Relaxed crystal structures

NiMn4O8 (C2/m), relaxed in r2SCAN+U:
{"group": "C2/m", "cell": {"a": 9.719, "b": 5.674, "c": 6.759, "beta": 128.57}, "sites": [["Ni", "2a", 0, 0, 0], ["Mn", "4h", 0, 0.2521, 0.5], ["Mn", "4i", 0.2714, 0, 0.0047], ["O", "4i", 0.0196, 0, 0.7073], ["O", "4i", 0.4997, 0, 0.6912], ["O", "8j", 0.2074, 0.2308, 0.1422]]}

CoMnO2 (Pmn21), relaxed in r2SCAN:
{"group": "Pmn2_1", "cell": {"a": 3.2, "b": 5.716, "c": 5.571}, "sites": [["Mn", "2a", 0, 0.0916, 0.686], ["Co", "2a", 0, 0.4191, 0.2984], ["O", "2a", 0, 0.0731, 0.3158], ["O", "2a", 0, 0.4467, 0.6579]]}

Mn2SnO6 (P42/mnm), relaxed in r2SCAN+U:
{"group": "P4_2/mnm", "cell": {"a": 4.52, "c": 8.979}, "sites": [["Sn", "2a", 0, 0, 0], ["Mn", "4e", 0, 0, 0.3332], ["O", "4f", 0.319, 0.319, 0], ["O", "8j", 0.299, 0.299, 0.3244]]}

NiMn2Sb2O10 (P42/mnm), relaxed in r2SCAN+U:
{"group": "P4_2/mnm", "cell": {"a": 4.532, "c": 15.143}, "sites": [["Ni", "2a", 0, 0, 0], ["Mn", "4e", 0, 0, 0.1989], ["Sb", "4e", 0, 0, 0.3969], ["O", "4f", 0.3074, 0.3074, 0], ["O", "8j", 0.3011, 0.3011, 0.2043], ["O", "8j", 0.3072, 0.3072, 0.3926]]}
